Relaxed structures: amorphous SiO2/HfO2 with an oxide layer of 50% Ga and 50% Ge

Each slab has the added oxide between SiO2 below and HfO2 above. Learned potentials melted, quenched and relaxed it. DFT then relaxed only its middle, for up to 12 steps.

A slab (Ga4Ge4Hf24O110Si24), relaxed in r2SCAN:
166
Lattice="10.5 0 0 0 10.5 0 0 0 29" pbc="T T F"
O 8.882 0.385 5.052
O 0.942 1.291 5.146
O 3.593 0.827 5.279
O 0.524 9.231 5.275
O 6.196 0.616 5.364
O 0.556 6.672 5.506
Si 10.387 0.167 5.632
O 7.774 2.646 5.845
O 2.601 3.229 5.787
Si 7.65 1.052 5.898
Si 2.325 1.642 5.888
O 9.667 4.363 6.003
O 2.803 8.039 6.011
Si 1.197 8.036 6.127
O 5.389 7.23 6.194
Si 4.857 0.524 6.263
O 7.023 5.058 6.268
Si 8.195 3.984 6.624
O 4.294 5.002 6.599
Si 0.125 5.529 6.573
Si 5.708 5.776 6.856
Si 4.173 8.086 6.872
Si 2.924 4.26 7.003
O 4.696 9.592 6.964
O 10.269 0.291 7.242
O 1.544 5.079 7.233
O 7.701 0.554 7.45
O 2.305 1.253 7.491
O 4.858 1.587 7.521
O 9.619 6.216 7.667
O 0.794 8.129 7.725
O 8.791 8.791 8.147
O 8.339 3.732 8.221
Si 8.999 10.402 8.152
Si 3.509 1.893 8.398
O 3.242 3.494 8.408
O 5.988 5.991 8.444
O 3.883 7.493 8.366
Si 9.894 7.629 8.403
Si 5.097 7.013 9.354
O 9.194 0.478 9.63
Si 8.497 3.754 9.814
O 3.592 1.262 9.868
O 5.801 8.39 9.889
O 9.884 7.277 9.986
O 10.038 3.356 10.216
O 7.595 2.501 10.404
O 8.164 5.235 10.397
O 4.641 6.1 10.592
Si 8.276 1.071 10.832
Si 8.829 6.597 11.034
Si 6.605 8.869 11.23
O 7.223 10.387 11.187
O 1.453 1.744 11.261
Si 3.011 1.273 11.383
O 7.731 7.736 11.419
Si 0.084 2.537 11.508
O 9.39 1.507 11.969
O 2.777 4.9 11.983
Si 3.912 6.064 12.013
O 2.992 10.249 11.986
O 3.161 7.484 12.23
O 3.872 2.229 12.318
O 9.519 6.193 12.411
O 5.572 8.863 12.496
O 0.399 3.69 12.64
Ge 3.856 8.978 12.768
Si 1.763 4.433 13.131
O 4.997 5.772 13.193
O 1.299 5.793 13.955
O 5.569 0.823 14.06
Ga 4.308 2.198 14.068
O 2.39 3.469 14.262
Hf 9.707 5.648 14.266
O 8.368 4.147 14.438
O 3.449 8.934 14.509
O 8.106 10.013 14.698
Si 4.991 5.33 14.759
O 4.925 3.728 14.919
Si 6.725 0.304 15.04
O 2.756 1.145 15.024
O 9.504 7.321 15.235
O 3.671 6.165 15.41
Ge 2.371 9.983 15.393
O 0.698 9.651 15.473
O 10.065 1.871 15.554
Ge 8.703 2.94 15.604
O 7.234 1.811 15.721
O 0.229 4.426 15.748
O 6.227 5.89 15.674
Ga 1.855 5.488 15.796
Hf 1.404 2.603 15.876
Hf 9.336 9.106 15.993
O 6.007 9.856 16.172
O 2.434 4.083 16.908
O 4.635 2.102 17.149
Hf 3.733 7.452 17.123
O 2.997 9.524 17.087
O 8.316 3.543 17.25
O 1.827 6.701 17.249
O 8.015 7.902 17.342
O 8.168 0.108 17.465
O 1.997 1.573 17.555
Hf 6.438 5.947 17.649
Hf 6.635 2.067 17.718
Ga 4.1 3.847 17.719
Ga 3.921 0.571 17.806
O 4.446 5.742 17.849
Ge 6.733 9.347 17.807
O 5.59 7.902 17.93
O 5.996 3.944 18.105
O 10.231 9.172 18.245
O 5.724 0.244 18.492
O 10.058 5.747 18.453
O 10.114 2.153 18.659
Hf 9.237 3.963 19.079
Hf 9.159 7.462 19.105
Hf 9.234 0.411 19.193
Hf 1.567 5.82 19.202
O 3.126 7.604 19.193
O 7.664 5.807 19.35
Hf 1.661 9.189 19.329
O 3.132 0.345 19.447
Hf 1.579 2.149 19.433
O 3.206 3.724 19.353
O 7.691 2.092 19.486
O 7.671 9.139 19.505
O 0.699 4.028 19.778
O 0.63 7.486 19.904
O 0.649 0.319 19.996
O 5.124 2.169 20.676
O 5.116 5.675 20.657
O 5.094 9.149 20.743
O 8.565 0.391 21.136
O 8.575 3.964 21.06
O 2.602 5.72 21.141
O 8.591 7.41 21.104
Hf 4.19 0.415 21.249
Hf 4.146 3.92 21.194
Hf 4.122 7.416 21.187
O 2.587 9.11 21.218
O 2.643 2.147 21.26
Hf 7.055 2.167 21.492
Hf 7.054 5.67 21.492
Hf 7.054 9.168 21.495
O 6.164 0.418 22.117
O 0.14 2.158 22.148
O 6.166 3.918 22.11
O 6.164 7.418 22.119
O 0.139 5.663 22.151
O 0.138 9.162 22.16
Hf 9.576 0.416 22.865
Hf 9.578 3.916 22.852
Hf 9.576 7.416 22.86
O 3.217 0.414 23.038
O 3.219 3.918 23.037
O 3.221 7.416 23.048
Hf 1.89 2.163 23.085
Hf 1.891 5.664 23.087
Hf 1.891 9.162 23.09
O 8.362 2.166 23.211
O 8.36 5.66 23.207
O 8.36 9.162 23.218
O 0.851 0.416 23.934
O 0.851 3.911 23.925
O 0.85 7.41 23.932

A slab (Ga4Ge4Hf24O110Si24), relaxed in r2SCAN:
166
Lattice="10.5 0 0 0 10.5 0 0 0 29" pbc="T T F"
O 8.595 2.858 5.296
O 0.786 3.398 5.472
O 10.207 0.818 5.56
O 5.875 2.416 5.617
O 2.65 5.409 5.634
O 3.262 2.797 5.771
O 3.583 8.041 5.844
O 1.741 9.798 5.836
Si 10.053 2.413 5.898
O 4.184 0.282 6.056
Si 7.246 3.088 6.197
Si 2.167 3.931 6.175
Si 4.482 1.883 6.301
O 9.866 8.601 6.254
O 5.073 6.066 6.408
Si 3.532 6.531 6.448
O 7.477 7.368 6.446
Si 3.209 9.513 6.432
Si 0.245 10.005 6.37
O 7.181 4.684 6.48
Si 6.567 6.095 6.983
Si 8.673 8.107 7.278
O 10.048 2.59 7.508
O 7.49 2.323 7.606
O 2.063 4.099 7.81
O 4.572 2.184 7.891
O 2.935 6.519 7.969
O 3.147 9.309 8.034
O 0.291 10.341 7.961
O 8.343 9.506 8.073
Si 8.811 2.454 8.528
O 8.938 7.068 8.547
O 6.499 6.269 8.604
Si 2.335 5.307 8.881
Si 9.527 10.202 8.97
O 8.991 1.148 9.43
Si 4.843 1.8 9.422
O 8.885 3.72 9.487
Si 3.283 9.936 9.527
O 4.72 0.191 9.562
Si 7.725 6.658 9.598
O 1.006 5.528 9.768
O 2.101 0.516 9.881
O 3.567 5.101 9.914
O 6.228 2.263 10.108
O 3.692 2.479 10.316
O 9.732 9.469 10.409
O 7.654 7.959 10.543
O 1.177 3.022 10.562
O 7.774 5.519 10.749
Si 2.282 1.858 10.791
O 3.305 8.886 10.754
Si 8.612 4.178 11.007
Si 0.935 4.546 11.08
Si 8.899 8.511 11.448
Si 3.673 5.373 11.496
Si 6.708 1.949 11.63
O 7.038 0.393 11.792
O 9.989 4.582 11.757
O 7.907 3.014 11.876
O 4.271 6.811 11.864
O 10.11 7.484 11.957
O 2.145 5.072 12.064
O 4.726 4.39 12.152
Si 3.898 8.343 12.16
O 2.333 1.506 12.347
O 5.229 9.128 12.714
O 5.607 2.14 12.811
O 8.068 8.901 12.802
Si 6.727 9.827 13
Ge 0.738 7.915 13.221
O 2.591 8.169 13.21
Si 5.167 3.559 13.438
O 0.305 9.609 13.413
Ga 2.18 2.459 13.841
O 6.367 4.305 14.166
O 0.859 3.564 14.281
O 3.813 3.323 14.364
O 6.792 10.482 14.482
O 0.79 6.85 14.601
Ge 0.576 10.431 14.924
O 2.08 0.943 14.977
O 9.736 0.949 15.251
O 9.081 4.811 15.304
O 3.961 8.973 15.505
Ga 7.952 0.857 15.618
Ge 7.447 4.326 15.571
Hf 2.576 7.538 15.618
O 2.657 5.515 15.726
Hf 0.526 4.672 15.774
O 1.15 9.157 15.99
O 7.34 2.605 16.093
Hf 3.715 0.29 16.195
Ga 3.591 3.873 16.218
O 6.595 5.556 16.461
O 4.587 2.087 16.556
O 1.892 3.326 16.831
O 7.568 0.407 17.392
O 2.533 7.662 17.588
O 2.409 0.358 17.701
O 10.015 3.64 17.67
O 4.466 4.478 17.728
O 10.278 7.495 17.804
O 5.026 10.404 17.836
O 10.35 0.321 17.927
Hf 6.268 1.96 17.962
Hf 0.855 2.102 18.147
O 5.281 7.244 18.065
Hf 0.988 9.027 18.144
Ge 6.081 5.504 18.187
O 6.873 3.83 18.432
Ga 6.05 8.899 18.439
O 7.665 5.968 18.978
O 7.735 8.928 19.109
Hf 8.817 0.227 19.261
Hf 8.795 3.874 19.323
Hf 3.619 0.31 19.432
O 2.402 2.224 19.435
Hf 9.122 7.237 19.366
Hf 3.557 7.268 19.357
O 7.735 1.88 19.468
Hf 3.489 3.985 19.468
O 2.454 5.609 19.518
O 2.422 9.078 19.635
O 4.952 1.985 19.669
O 10.197 2.164 19.823
O 5.043 5.502 19.854
O 10.019 5.477 19.904
O 4.92 9.093 19.92
O 10.198 9.093 19.86
O 3.786 0.313 21.501
O 9.036 0.319 21.495
O 3.782 3.816 21.499
O 9.031 3.818 21.496
O 3.785 7.316 21.502
O 9.034 7.31 21.499
O 1.062 0.311 21.697
O 6.314 0.313 21.688
O 1.06 3.813 21.701
O 6.309 3.813 21.689
O 1.062 7.306 21.7
O 6.311 7.313 21.69
Hf 5.196 2.062 21.98
Hf 10.447 2.062 21.983
Hf 5.195 5.563 21.979
Hf 10.445 5.56 21.989
Hf 5.195 9.063 21.983
Hf 10.449 9.06 21.982
Hf 2.533 0.31 23.087
Hf 7.783 0.313 23.078
Hf 2.534 3.81 23.087
Hf 7.78 3.812 23.08
Hf 2.533 7.309 23.089
Hf 7.78 7.311 23.081
O 9.075 9.065 23.449
O 1.384 2.061 23.513
O 3.826 2.062 23.453
O 6.633 2.062 23.506
O 9.074 2.065 23.451
O 1.386 5.56 23.519
O 3.829 5.563 23.455
O 6.633 5.563 23.504
O 9.075 5.561 23.46
O 1.384 9.059 23.512
O 3.826 9.065 23.458
O 6.634 9.063 23.507

A slab (Ga4Ge4Hf24O110Si24), relaxed in r2SCAN:
166
Lattice="10.5 0 0 0 10.5 0 0 0 29" pbc="T T F"
O 2.804 2.815 5.341
O 8.186 3.61 5.322
O 5.684 2.677 5.488
O 4.209 0.537 5.552
O 9.304 6.249 5.579
O 7.726 0.898 5.706
O 0.268 4.088 5.662
O 0.856 7.983 5.763
Si 4.201 2.12 5.914
Si 7.235 2.443 5.997
Si 9.264 4.665 5.995
O 8.827 8.846 6.005
O 6.186 9.282 5.984
O 3.549 8.567 6.072
Si 1.425 3.113 6.232
Si 9.853 7.605 6.315
Si 4.667 9.713 6.372
Si 7.643 9.903 6.398
O 0.707 1.694 6.626
Si 2.077 8.446 6.747
O 1.689 9.894 7.352
O 4.124 2.274 7.52
O 8.797 4.752 7.55
O 7.365 2.613 7.619
O 1.978 3.761 7.618
Si 0.971 0.713 7.909
O 10.065 7.369 7.941
O 2.145 7.383 7.98
O 4.688 10.034 7.961
O 7.71 10.076 8.008
Si 2.926 2.761 8.487
Si 7.881 3.848 8.537
O 10.11 0.345 8.672
O 5.715 7.575 8.758
O 1.993 1.491 8.916
O 6.718 4.993 8.909
Si 0.854 7.152 8.944
Si 4.732 8.832 9.091
Si 8.68 10.338 9.271
O 0.791 5.545 9.37
Si 6.259 6.317 9.728
O 3.693 3.409 9.781
O 8.471 3.347 9.939
O 7.86 0.88 10.171
O 8.846 9.043 10.21
O 3.86 8.853 10.326
O 0.979 7.614 10.496
O 7.442 6.923 10.639
O 5.051 5.87 10.699
Si 7.671 2.29 10.891
O 6.098 2.721 10.917
Si 1.074 5.966 10.913
Si 4.503 2.908 11.103
O 2.527 5.523 11.373
Si 8.089 8.214 11.399
O 3.804 1.529 11.487
Si 4.024 5.681 11.912
O 10.464 5.508 11.973
O 7.011 9.098 12.211
O 8.322 2.247 12.344
O 4.35 4.053 12.397
O 9.149 7.706 12.489
Si 3.273 0.842 12.855
O 3.43 9.76 12.85
Si 10.144 6.626 13.128
O 4.072 6.731 13.097
O 1.795 1.3 13.231
O 1.067 7.339 13.405
Si 8.623 1.646 13.822
Hf 2.783 8.176 13.788
O 4.3 1.609 13.945
O 9.716 0.495 13.969
Ga 7.01 9.393 13.987
O 7.217 0.876 14.27
O 9.414 5.857 14.336
Ga 4.302 3.597 14.456
Ga 0.92 0.496 14.598
O 9.02 2.919 14.71
O 5.421 9.798 14.895
O 2.557 3.553 14.963
Ge 5.58 1.118 15.128
O 8.059 8.623 15.169
O 1.889 9.521 15.163
O 5.788 2.878 15.393
Ge 9.189 4.496 15.378
O 5.041 5.091 15.367
O 3.112 7.266 15.639
Si 1.549 3.173 16.128
O 0.964 1.617 16.18
O 0.298 4.318 16.176
Ge 4.58 6.517 16.238
O 0.055 7.912 16.201
O 7.808 4.863 16.309
O 5.833 7.674 16.341
O 5.023 0.791 16.791
Hf 8.761 8.083 16.844
Hf 1.771 8.282 16.936
Ga 5.295 9.35 16.883
Hf 6.141 4.114 17.18
O 2.107 3.497 17.616
O 3.608 9.191 17.646
O 7.184 2.369 17.682
O 4.571 5.72 17.821
O 9.157 9.943 17.752
O 9.514 6.236 17.934
O 1.822 6.558 18.108
O 9.963 2.846 18.247
O 4.806 2.859 18.24
Hf 0.187 0.884 18.267
Hf 0.445 4.809 18.381
O 6.29 10.006 18.369
Ge 5.811 1.298 18.48
O 7.466 7.87 18.517
O 1.24 9.536 18.462
O 7.158 4.632 18.99
O 1.863 1.289 19.306
Hf 8.27 2.891 19.417
Hf 3.13 2.953 19.425
Hf 3.299 6.166 19.474
Hf 8.289 6.351 19.505
Hf 8.055 9.76 19.493
Hf 3.014 9.9 19.456
O 4.33 0.966 19.796
O 1.85 4.607 19.796
O 9.523 0.907 19.907
O 7.024 1.263 19.871
O 9.571 4.642 19.988
O 3.902 8.065 19.993
O 4.335 4.553 20.076
O 9.325 8.13 20.084
O 3.06 2.816 21.62
O 8.311 2.824 21.623
O 3.066 6.322 21.619
O 8.314 6.32 21.624
O 3.064 9.827 21.623
O 8.315 9.82 21.624
O 0.339 2.821 21.819
O 5.589 2.819 21.817
O 0.341 6.319 21.813
O 5.591 6.322 21.82
O 0.341 9.82 21.821
O 5.593 9.821 21.814
Hf 4.474 1.069 22.107
Hf 9.727 1.07 22.107
Hf 4.478 4.57 22.103
Hf 9.725 4.57 22.107
Hf 4.479 8.072 22.105
Hf 9.727 8.069 22.108
Hf 1.812 2.819 23.206
Hf 7.06 2.819 23.207
Hf 1.813 6.318 23.202
Hf 7.064 6.319 23.21
Hf 1.813 9.82 23.209
Hf 7.062 9.82 23.207
O 0.664 1.071 23.634
O 3.106 1.072 23.583
O 5.913 1.069 23.633
O 8.354 1.072 23.578
O 0.666 4.573 23.632
O 3.107 4.569 23.573
O 5.915 4.57 23.632
O 8.357 4.572 23.582
O 0.666 8.067 23.633
O 3.107 8.072 23.575
O 5.916 8.074 23.635
O 8.357 8.07 23.58

A slab (Ga4Ge4Hf24O110Si24), relaxed in r2SCAN:
166
Lattice="10.5 0 0 0 10.5 0 0 0 29" pbc="T T F"
O 7.322 1.73 5.369
O 6.641 9.567 5.448
O 9.236 10.458 5.477
O 7.495 7.1 5.634
O 0.609 8.67 5.593
O 7.77 4.581 5.686
O 1.306 0.767 5.837
Si 7.697 0.242 5.921
O 10.034 6.24 5.9
O 4.83 7.526 6.036
O 2.22 6.694 6.094
Si 0.179 10.134 6.132
Si 6.352 8.117 6.18
O 3.028 2.708 6.307
Si 7.357 3.101 6.275
Si 8.454 5.959 6.277
O 4.219 4.967 6.396
Si 0.727 7.261 6.394
Si 3.73 6.478 6.661
O 5.844 3.1 6.892
Si 1.938 1.7 7.009
Si 4.263 3.494 7.063
O 8.655 2.882 7.204
O 7.672 0.173 7.555
O 0.671 2.4 7.81
O 6.643 8.289 7.763
O 0.143 10.117 7.762
O 8.443 6.073 7.91
O 0.541 7.594 7.995
O 2.887 0.908 8.096
O 3.634 6.554 8.258
Si 9.725 2.888 8.391
Si 7.491 9.409 8.564
O 3.903 3.24 8.656
Si 0.024 8.908 8.843
O 10.012 4.357 9.026
O 8.904 8.823 9.062
O 5.595 5.194 9.294
Si 8.925 5.504 9.337
Si 3.424 1.774 9.384
Si 4.385 6.248 9.641
O 6.62 2.508 9.788
O 6.744 10.128 9.781
O 9.534 2.234 9.914
O 4.624 1.021 10.143
O 0.962 9.062 10.095
Si 6.351 4.059 10.224
O 7.815 4.74 10.251
Si 6.219 1.042 10.434
O 9.538 6.585 10.365
O 4.857 7.6 10.445
O 2.29 1.799 10.581
O 3.472 5.476 10.753
Si 9.827 3.029 11.355
O 5.478 3.969 11.604
O 0.013 4.528 11.576
Si 0.512 8.975 11.657
O 9.501 9.455 11.732
Si 10.134 6.145 11.826
O 6.778 0.797 11.922
Si 1.764 1.217 12.027
Si 5.265 7.778 12.033
Si 4.304 5.013 12.076
O 0.698 7.392 12.12
O 0.274 1.911 12.196
O 6.76 8.298 12.153
Ga 7.789 9.762 12.166
O 8.503 2.898 12.294
O 1.52 10.121 12.283
O 5.096 6.288 12.705
O 4.215 8.708 12.935
O 3.247 4.416 13.113
O 9.1 6.195 13.073
O 2.715 1.669 13.265
Hf 8.98 1.852 13.897
O 8.431 10.383 13.908
Ge 3.215 3.062 14.2
O 10.078 3.601 14.158
Ga 8.988 5.074 14.436
Ge 4.633 9.091 14.588
O 5.422 0.101 14.858
O 6.149 8.167 14.919
O 4.701 2.89 15.001
O 7.451 1.94 15.123
O 7.253 4.874 15.164
O 2.077 3.419 15.476
Hf 7.267 10.176 15.491
Ga 6.295 3.269 15.709
Ge 0.377 3.491 15.801
O 10.04 1.879 15.926
O 8.489 8.594 16.01
O 3.59 8.746 15.97
O 9.989 5.1 16.055
Hf 6.593 6.626 16.105
O 5.257 5.437 16.961
O 7.916 0.227 17.415
O 6.025 2.758 17.488
O 8.054 6.619 17.539
O 5.864 7.922 17.56
O 0.559 3.533 17.686
Hf 9.414 8.647 17.702
Ge 4.217 8.708 17.66
O 8.502 3.472 17.805
O 0.222 7.053 17.827
O 0.073 10.352 17.774
O 5.019 10.453 17.847
Hf 9.44 1.646 17.953
O 3.501 6.887 18.026
Ga 4.441 1.888 18.116
O 3.632 3.716 18.076
Hf 9.534 5.225 18.122
Si 4.172 5.321 18.314
O 2.761 9.028 18.713
O 2.723 1.546 18.821
Hf 7.014 3.385 19.217
Hf 1.859 3.48 19.221
Hf 1.716 7.078 19.204
O 8.066 8.745 19.207
Hf 6.682 10.449 19.168
Hf 6.844 7.066 19.264
Hf 1.448 10.485 19.258
O 8.022 1.619 19.487
O 2.793 5.298 19.502
O 5.396 5.336 19.508
O 0.279 1.756 19.634
O 7.988 5.242 19.557
O 5.492 1.769 19.718
O 0.33 5.213 19.689
O 0.419 8.719 19.767
O 5.546 8.727 19.793
O 1.439 3.489 21.348
O 6.688 3.494 21.341
O 1.441 6.995 21.347
O 6.689 6.99 21.339
O 6.69 10.491 21.341
O 1.441 10.491 21.351
O 4.158 3.492 21.533
O 9.413 3.493 21.541
O 4.163 6.992 21.541
O 9.411 6.995 21.536
O 4.162 10.494 21.534
O 9.415 10.492 21.541
Hf 0.03 1.743 21.833
Hf 5.278 1.744 21.82
Hf 0.026 5.245 21.826
Hf 5.276 5.241 21.823
Hf 0.031 8.742 21.832
Hf 5.279 8.744 21.821
Hf 2.692 3.49 22.931
Hf 7.939 3.492 22.927
Hf 2.692 6.992 22.931
Hf 7.939 6.991 22.926
Hf 2.697 10.491 22.932
Hf 7.942 10.49 22.927
O 1.398 1.743 23.309
O 3.842 1.742 23.35
O 6.646 1.744 23.294
O 1.395 5.246 23.299
O 6.642 5.242 23.298
O 1.4 8.741 23.306
O 6.647 8.743 23.295
O 9.087 1.742 23.354
O 3.837 5.238 23.351
O 9.085 5.244 23.35
O 3.843 8.745 23.35
O 9.088 8.74 23.354

A slab (Ga4Ge4Hf24O110Si24), relaxed in r2SCAN:
166
Lattice="10.5 0 0 0 10.5 0 0 0 29" pbc="T T F"
O 2.17 0.05 5.334
O 9.89 1.242 5.293
O 4.675 0.869 5.359
O 7.197 1.579 5.536
O 4.207 8.718 5.695
O 5.341 3.475 5.814
Si 0.76 0.581 5.986
Si 3.661 10.243 5.963
Si 5.706 1.906 6.079
O 4.379 6.017 6.073
O 2.787 3.875 6.175
Si 8.631 1.666 6.286
Si 4.265 4.461 6.528
Si 4.683 7.5 6.686
O 0.191 9.733 6.693
O 0.354 4.46 6.844
O 1.183 1.843 6.911
O 8.65 3.185 6.875
O 6.298 7.531 6.947
Si 1.56 3.396 7.123
O 8.454 5.859 7.25
O 8.646 0.603 7.529
Si 9.352 4.511 7.479
O 3.704 10.429 7.589
O 5.608 1.663 7.696
Si 7.62 7.162 7.834
O 8.622 8.437 7.831
Si 9.533 9.768 7.835
O 3.813 7.754 8.041
O 4.452 4.374 8.152
Si 4.726 0.668 8.619
O 2.054 3.38 8.668
O 9.582 4.357 9.075
O 5.708 9.836 9.166
Si 3.244 4.323 9.286
O 6.892 7.281 9.309
O 10.277 10.161 9.254
Si 3.203 7.443 9.53
O 2.871 5.857 9.627
O 10.298 6.551 9.922
O 4.26 1.267 9.972
O 1.819 8.195 10.027
Si 5.933 8.445 9.99
O 1.712 1.353 10.069
Si 0.272 0.732 10.404
Si 9.814 5.099 10.474
O 4.481 7.863 10.46
O 9.71 1.975 10.599
O 3.434 3.511 10.665
Si 3.044 1.93 10.783
Si 0.48 7.662 10.874
O 8.003 0.194 11.14
O 8.354 5.165 11.228
O 9.576 8.452 11.248
O 7.246 2.771 11.342
O 0.58 4.605 11.403
O 6.772 8.581 11.459
Si 8.434 1.697 11.564
Si 8.304 9.248 11.777
O 0.365 0.024 11.857
Si 7.257 4.262 12.065
O 5.738 4.858 12.227
O 1.057 7.008 12.243
O 3.077 1.425 12.271
Si 1.399 5.438 12.6
O 3.039 5.315 12.711
O 8.871 1.593 13.165
Si 4.588 5.513 13.254
O 4.981 7.094 13.345
O 8.136 9.229 13.388
Ga 0.415 0.753 13.5
O 7.935 4.018 13.482
Hf 6.079 8.64 13.626
O 4.96 10.18 13.582
Ge 3.649 0.82 13.782
O 0.934 2.399 13.937
O 0.664 4.999 13.96
O 2.208 10.327 14.131
O 4.184 2.208 14.585
Ge 8.13 2.603 14.582
O 4.734 4.995 14.779
Si 0.588 3.646 14.893
O 10.348 10.039 14.911
Ga 8.499 9.796 15.307
O 6.915 8.553 15.441
O 7.762 1.005 15.502
O 9.51 3.368 15.465
O 6.885 3.345 15.642
Ge 1.478 9.96 15.759
Ga 5.12 2.802 15.976
O 1.57 3.923 16.112
Ga 5.278 5.589 16.416
O 2.202 8.53 16.413
O 1.767 0.99 16.462
O 7.148 5.998 16.653
Hf 8.193 4.363 17.133
O 8.423 9.64 17.211
O 4.87 4.05 17.311
O 5.199 1.6 17.381
O 9.866 5.264 17.387
Hf 6.942 7.966 17.489
O 5.079 7.003 17.556
Hf 7.054 0.783 17.675
O 5.867 9.612 17.921
Hf 1.323 4.593 17.973
O 0.828 6.758 18.047
O 7.653 2.646 18.055
O 10.454 2.742 18.093
O 0.635 9.693 18.088
Ge 1.704 8.229 18.156
Hf 1.472 1.322 18.392
O 2.955 5.542 18.514
O 2.583 2.991 18.705
O 8.352 7.791 18.94
O 3.081 0.498 19.13
Hf 4.542 2.793 19.091
O 8.334 4.633 19.245
O 3.117 8.236 19.177
O 8.225 0.68 19.366
Hf 9.706 6.23 19.359
Hf 4.385 6.356 19.438
Hf 9.513 9.592 19.375
Hf 9.127 2.636 19.526
Hf 4.553 9.784 19.485
O 0.16 0.956 19.94
O 5.575 1.095 19.873
O 5.299 4.53 19.876
O 0.395 4.619 19.905
O 0.203 8.046 20.013
O 5.592 7.997 19.962
O 4.329 2.765 21.56
O 9.58 2.759 21.556
O 4.322 6.275 21.564
O 9.574 6.269 21.557
O 4.32 9.772 21.561
O 9.57 9.77 21.555
O 1.607 2.767 21.749
O 6.857 2.767 21.748
O 1.6 6.269 21.756
O 6.849 6.27 21.758
O 1.598 9.77 21.755
O 6.848 9.768 21.757
Hf 0.485 1.019 22.041
Hf 5.735 1.019 22.044
Hf 0.491 4.515 22.04
Hf 5.74 4.516 22.045
Hf 0.485 8.02 22.042
Hf 5.733 8.02 22.049
Hf 3.073 2.767 23.143
Hf 8.324 2.764 23.14
Hf 3.071 6.269 23.146
Hf 8.323 6.267 23.142
Hf 3.069 9.77 23.146
Hf 8.321 9.768 23.142
O 4.364 1.02 23.518
O 9.614 1.014 23.515
O 4.367 4.518 23.514
O 9.618 4.513 23.508
O 4.362 8.024 23.522
O 9.614 8.019 23.512
O 1.921 1.022 23.57
O 7.173 1.02 23.57
O 1.927 4.516 23.569
O 7.179 4.515 23.57
O 1.921 8.02 23.569
O 7.174 8.018 23.572
